Relaxed point defects in Ni3In2O8 (C2/m)

Each is one defect in a periodic cell, named by the atoms that it adds and removes. Nearby atoms may have rearranged, and its site needn't be the most stable one. Unless it was free, the lattice is the bulk crystal's, which may come from another functional.

One O vacancy (In16Ni24O63), relaxed in r2SCAN:
103
Lattice="-1.8257 -2.8599 -9.4447 0 -11.4394 0 -6.6435 11.4394 18.9088" pbc="T T T"
O -1.477 -8.578 -7.461
O -1.462 -11.435 -7.375
O -1.46 -5.725 -7.374
Ni -2.641 -12.844 -7.07
Ni -2.651 -10.023 -7.091
Ni -2.651 -7.136 -7.09
Ni -2.64 -4.317 -7.069
O -2.112 -9.895 -5.313
O -2.113 -7.265 -5.311
O -2.196 -4.224 -5.254
O -2.196 -1.496 -5.256
In -1.484 -11.398 -3.977
In -1.486 -5.763 -3.975
O -3.131 -8.579 -2.726
O -3.135 -5.722 -2.65
O -3.146 -2.86 -2.725
O -3.137 0.002 -2.663
Ni -4.312 -7.137 -2.355
Ni -4.311 1.415 -2.358
In -2.002 -8.587 -0.72
In -1.998 -2.853 -0.727
O -3.775 -7.261 -0.572
O -3.769 -4.18 -0.571
O -3.75 -1.528 -0.58
O -3.756 1.529 -0.581
Ni -5.13 -2.852 0.019
Ni -5.135 2.851 0.013
O -1.329 -10.125 0.593
O -1.369 -7.043 0.577
O -1.368 -4.393 0.576
O -1.327 -1.321 0.593
In -3.151 -5.721 0.742
In -3.127 0 0.751
O -4.703 -2.717 1.976
O -4.707 2.718 1.972
O -4.827 -5.721 2.051
O -4.79 0.001 2.062
Ni -5.923 -7.169 2.342
Ni -5.92 -4.272 2.343
Ni -5.964 -1.398 2.359
Ni -5.965 1.399 2.358
O -2.002 -8.581 2.649
O -2.013 -5.72 2.717
O -2.001 -2.86 2.652
O -1.994 -0.002 2.727
In -3.675 -2.854 3.985
In -3.676 2.855 3.983
O -5.442 -4.196 4.135
O -5.442 -1.526 4.145
O -5.442 1.527 4.143
O -5.443 4.197 4.133
Ni -1.661 -5.72 4.719
Ni -1.727 0 4.733
O -3.026 -7.05 5.303
O -3.023 -4.388 5.304
O -3.063 -1.332 5.325
O -3.066 1.331 5.325
In -4.785 -5.719 5.449
In -4.818 0 5.469
O -6.459 -2.861 6.718
O -6.458 2.861 6.719
O -6.459 -0.002 6.803
O -6.458 5.721 6.771
Ni -2.493 -1.446 7.096
Ni -7.637 1.413 7.097
Ni -2.492 1.448 7.094
O -3.664 -2.865 7.397
O -3.665 2.864 7.402
O -3.667 -5.721 7.454
O -3.669 -0.001 7.471
In -5.322 -2.86 8.697
In -5.328 2.859 8.715
O -7.092 -1.537 8.878
O -7.096 1.539 8.877
O -7.103 4.191 8.86
O -7.099 7.247 8.861
Ni -8.444 -2.863 9.468
O -4.719 -4.372 10.047
O -4.712 -1.35 10.049
O -4.679 1.328 10.021
O -4.686 4.391 10.02
In -6.446 0.007 10.194
In -6.449 5.712 10.192
O -8.027 8.578 11.542
O -5.347 2.859 12.103
O -5.308 0.012 12.159
O -5.31 5.707 12.16
In -6.978 2.86 13.432
In -7.182 8.579 13.613
Ni -4.979 0.009 14.16
Ni -4.978 5.71 14.16
O -6.352 -1.32 14.731
O -6.351 7.039 14.73
O -6.353 1.329 14.763
O -6.352 4.389 14.762
Ni -5.813 1.445 16.544
Ni -5.809 7.168 16.527
Ni -5.81 9.991 16.529
O -7.004 8.58 16.816
O -6.992 -0.003 16.905
O -6.993 2.858 16.854
O -6.99 5.722 16.899
Ni -6.644 5.722 18.899
